Relaxed structures: Fm-3m RbH(100) on Fm-3m RbCl(100)

5 cells of RbH(100) on 4 of RbCl(100), with [031] along [011]; the film is strained by −1.7% and −1.7% in the plane and +0.4% along its normal. The learned potential PET-MAD placed the film on the substrate, for up to three pairs of terminations. DFT then relaxed up to 6 Å on each side of the interface, with the rest of the substrate held and the rest of the film rigid, and the same atoms of each slab alone.

The interface (24 Cl, 35 H and 59 Rb atoms), relaxed in r2SCAN+rVV10:
118
Lattice="9.268 0 0 0 9.268 0 0 0 51.2" pbc="T T F"
Cl 4.629 0.005 6.859
Cl 9.263 0.005 6.859
Rb 2.314 2.321 6.862
Rb 6.948 2.321 6.862
Cl 4.629 4.639 6.859
Cl 9.263 4.639 6.859
Rb 2.314 6.955 6.862
Rb 6.948 6.955 6.862
Rb 0.008 0.008 10.119
Rb 4.642 0.008 10.119
Cl 2.32 2.325 10.109
Cl 6.954 2.325 10.109
Rb 0.008 4.642 10.119
Rb 4.642 4.642 10.119
Cl 2.32 6.959 10.109
Cl 6.954 6.959 10.109
Cl 0 0 13.404
Cl 4.634 0 13.404
Rb 2.317 2.317 13.404
Rb 6.951 2.317 13.404
Cl 0 4.634 13.404
Cl 4.634 4.634 13.404
Rb 2.317 6.951 13.404
Rb 6.951 6.951 13.404
Rb 0 0 16.681
Rb 4.634 0 16.681
Cl 2.317 2.317 16.681
Cl 6.951 2.317 16.681
Rb 0 4.634 16.681
Rb 4.634 4.634 16.681
Cl 2.317 6.951 16.681
Cl 6.951 6.951 16.681
Rb 2.324 6.942 19.888
Rb 2.326 2.305 19.975
Rb 6.955 2.307 19.968
Cl 0.011 4.622 19.969
Cl 4.64 4.628 19.973
Rb 6.958 6.94 19.972
Cl 0.006 9.256 19.973
Cl 4.638 9.256 19.971
Cl 2.33 6.933 23.095
Rb 4.554 0.005 23.22
Cl 6.954 2.308 23.242
Rb 0.118 4.583 23.205
Rb 4.677 4.721 23.221
Rb 9.252 9.153 23.216
Cl 2.335 2.29 23.291
Cl 6.973 6.933 23.286
H 3.501 0.29 26.354
Rb 0.621 1.504 26.422
Rb 4.219 3.01 26.407
H 1.302 4.235 26.377
Rb 7.786 5.09 26.432
H 5.056 5.79 26.362
Rb 2.392 6.896 26.37
H 8.999 7.991 26.363
Rb 6.275 8.684 26.412
H 7.053 2.249 26.754
Rb 3.38 0.363 29.373
H 0.621 1.358 29.397
H 4.21 3.154 29.388
Rb 1.447 4.154 29.374
H 7.941 5.095 29.395
Rb 5.145 5.925 29.373
H 2.41 6.895 29.434
Rb 8.94 7.859 29.372
H 6.145 8.683 29.393
Rb 7.049 2.254 29.481
H 3.342 0.402 32.376
Rb 0.562 1.329 32.376
H 7.049 2.256 32.376
Rb 4.269 3.183 32.376
H 1.488 4.109 32.376
Rb 7.976 5.036 32.376
H 5.196 5.963 32.376
Rb 2.415 6.89 32.376
H 8.903 7.817 32.376
Rb 6.122 8.743 32.376
Rb 3.342 0.402 35.369
H 0.562 1.329 35.369
Rb 7.049 2.256 35.369
H 4.269 3.183 35.369
Rb 1.488 4.109 35.369
H 7.976 5.036 35.369
Rb 5.196 5.963 35.369
H 2.415 6.89 35.369
Rb 8.903 7.817 35.369
H 6.122 8.743 35.369
H 3.342 0.402 38.363
Rb 0.562 1.329 38.363
H 7.049 2.256 38.363
Rb 4.269 3.183 38.363
H 1.488 4.109 38.363
Rb 7.976 5.036 38.363
H 5.196 5.963 38.363
Rb 2.415 6.89 38.363
H 8.903 7.817 38.363
Rb 6.122 8.743 38.363
Rb 3.352 0.41 41.354
H 0.561 1.331 41.368
Rb 7.059 2.264 41.354
H 4.269 3.184 41.368
Rb 1.499 4.117 41.354
H 7.976 5.038 41.368
Rb 5.206 5.971 41.354
H 2.415 6.891 41.368
Rb 8.913 7.825 41.354
H 6.122 8.745 41.368
H 3.336 0.397 44.268
Rb 0.56 1.327 44.346
H 7.043 2.251 44.268
Rb 4.267 3.181 44.346
H 1.482 4.104 44.268
Rb 7.975 5.035 44.346
H 5.189 5.958 44.268
Rb 2.414 6.888 44.346
H 8.896 7.812 44.268
Rb 6.121 8.742 44.346

The strained slab of Fm-3m RbH(100) alone (35 H and 35 Rb atoms), relaxed in r2SCAN+rVV10:
70
Lattice="9.268 0 0 0 9.268 0 0 0 32" pbc="T T F"
Rb 0.556 1.326 7.032
Rb 4.258 3.181 7.033
Rb 7.97 5.036 7.039
Rb 2.409 6.89 7.02
Rb 6.116 8.737 7.034
H 3.332 0.393 7.112
H 7.035 2.25 7.099
H 1.471 4.108 7.115
H 5.178 5.954 7.113
H 8.894 7.815 7.115
Rb 3.35 0.399 10.032
H 0.561 1.331 10.016
Rb 7.053 2.255 10.044
H 4.268 3.179 10.016
Rb 1.49 4.118 10.034
H 7.973 5.036 10.018
Rb 5.194 5.959 10.034
H 2.415 6.889 10.01
Rb 8.914 7.823 10.033
H 6.123 8.741 10.016
H 3.353 0.401 13.009
Rb 0.573 1.328 13.009
H 7.06 2.255 13.009
Rb 4.28 3.181 13.009
H 1.5 4.108 13.009
Rb 7.987 5.035 13.009
H 5.207 5.962 13.009
Rb 2.426 6.889 13.009
H 8.914 7.815 13.009
Rb 6.134 8.742 13.009
Rb 3.353 0.401 16.003
H 0.573 1.328 16.003
Rb 7.06 2.255 16.003
H 4.28 3.181 16.003
Rb 1.5 4.108 16.003
H 7.987 5.035 16.003
Rb 5.207 5.962 16.003
H 2.426 6.889 16.003
Rb 8.914 7.815 16.003
H 6.134 8.742 16.003
H 3.353 0.401 18.996
Rb 0.573 1.328 18.996
H 7.06 2.255 18.996
Rb 4.28 3.181 18.996
H 1.5 4.108 18.996
Rb 7.987 5.035 18.996
H 5.207 5.962 18.996
Rb 2.426 6.889 18.996
H 8.914 7.815 18.996
Rb 6.134 8.742 18.996
Rb 3.363 0.409 21.988
H 0.573 1.329 22.002
Rb 7.071 2.262 21.988
H 4.28 3.183 22.002
Rb 1.51 4.116 21.988
H 7.987 5.036 22.002
Rb 5.217 5.97 21.988
H 2.426 6.89 22.002
Rb 8.924 7.823 21.988
H 6.133 8.744 22.002
H 3.347 0.396 24.902
H 7.054 2.249 24.902
H 1.493 4.103 24.902
H 5.2 5.957 24.902
H 8.907 7.81 24.902
Rb 0.571 1.326 24.98
Rb 4.279 3.18 24.98
Rb 7.986 5.033 24.98
Rb 2.425 6.887 24.98
Rb 6.132 8.741 24.98
